Relaxed structures from a DFT study of the reaction MoCl4* → MoCl3* + Cl* on Mo(110) precovered with 7.1 NH per nm²

They can include metastable forms and reference structures, such as a clean host or a free molecule. Learned potentials proposed many of the starting structures, and made any amorphous part.

A slab (H8Mo64N8), relaxed in rev-vdW-DF2 with the first 32 atoms held:
80
Lattice="10.9074 0 0 -3.6358 10.2836 0 0 0 22.5" pbc="T T F"
Mo 0 0 6
Mo 2.727 0 6
Mo 5.454 0 6
Mo 8.181 0 6
Mo -0.909 2.571 6
Mo 1.818 2.571 6
Mo 4.545 2.571 6
Mo 7.272 2.571 6
Mo -1.818 5.142 6
Mo 0.909 5.142 6
Mo 3.636 5.142 6
Mo 6.363 5.142 6
Mo -2.727 7.713 6
Mo 0 7.713 6
Mo 2.727 7.713 6
Mo 5.454 7.713 6
Mo 0.909 1.285 8.226
Mo 3.636 1.285 8.226
Mo 6.363 1.285 8.226
Mo 9.089 1.285 8.226
Mo 0 3.856 8.226
Mo 2.727 3.856 8.226
Mo 5.454 3.856 8.226
Mo 8.181 3.856 8.226
Mo -0.909 6.427 8.226
Mo 1.818 6.427 8.226
Mo 4.545 6.427 8.226
Mo 7.272 6.427 8.226
Mo -1.818 8.998 8.226
Mo 0.909 8.998 8.226
Mo 3.636 8.998 8.226
Mo 6.363 8.998 8.226
Mo 0.047 -0.001 10.428
Mo 8.255 0.001 10.439
Mo 9.988 2.552 10.439
Mo 9.011 5.125 10.435
Mo 6.269 5.154 10.44
Mo 2.772 0.02 10.452
Mo 5.519 0.017 10.464
Mo 1.794 2.562 10.502
Mo 4.527 2.589 10.525
Mo 7.256 2.58 10.467
Mo 0.841 5.126 10.46
Mo 3.56 5.142 10.475
Mo -0.008 7.727 10.477
Mo 2.731 7.739 10.47
Mo 5.438 7.727 10.461
Mo 8.165 7.711 10.473
Mo 6.538 1.235 12.642
Mo 9.184 1.328 12.583
Mo 8.13 3.884 12.57
Mo 3.747 1.312 12.742
Mo 0.982 1.372 12.687
Mo 5.414 3.82 12.738
Mo -0.184 3.95 12.682
Mo 4.159 6.325 12.723
Mo -1.352 6.445 12.662
Mo 1.393 6.405 12.696
Mo 6.883 6.387 12.673
Mo 1.281 9.049 12.71
Mo 3.988 9.019 12.706
Mo -1.451 9.118 12.68
Mo 6.712 9.113 12.683
Mo 2.58 3.906 12.789
N -0.049 7.739 13.715
N 5.462 7.714 13.712
N 8.149 7.764 13.684
N 2.71 7.692 13.758
N 5.246 2.123 13.951
N 2.356 2.176 13.995
N 4.071 4.725 14.033
N 1.151 4.808 14.009
H -0.069 7.726 14.746
H 5.51 7.708 14.743
H 8.151 7.759 14.716
H 2.719 7.681 14.788
H 2.308 2.211 15.02
H 5.19 2.166 14.975
H 1.095 4.79 15.035
H 4.039 4.673 15.059
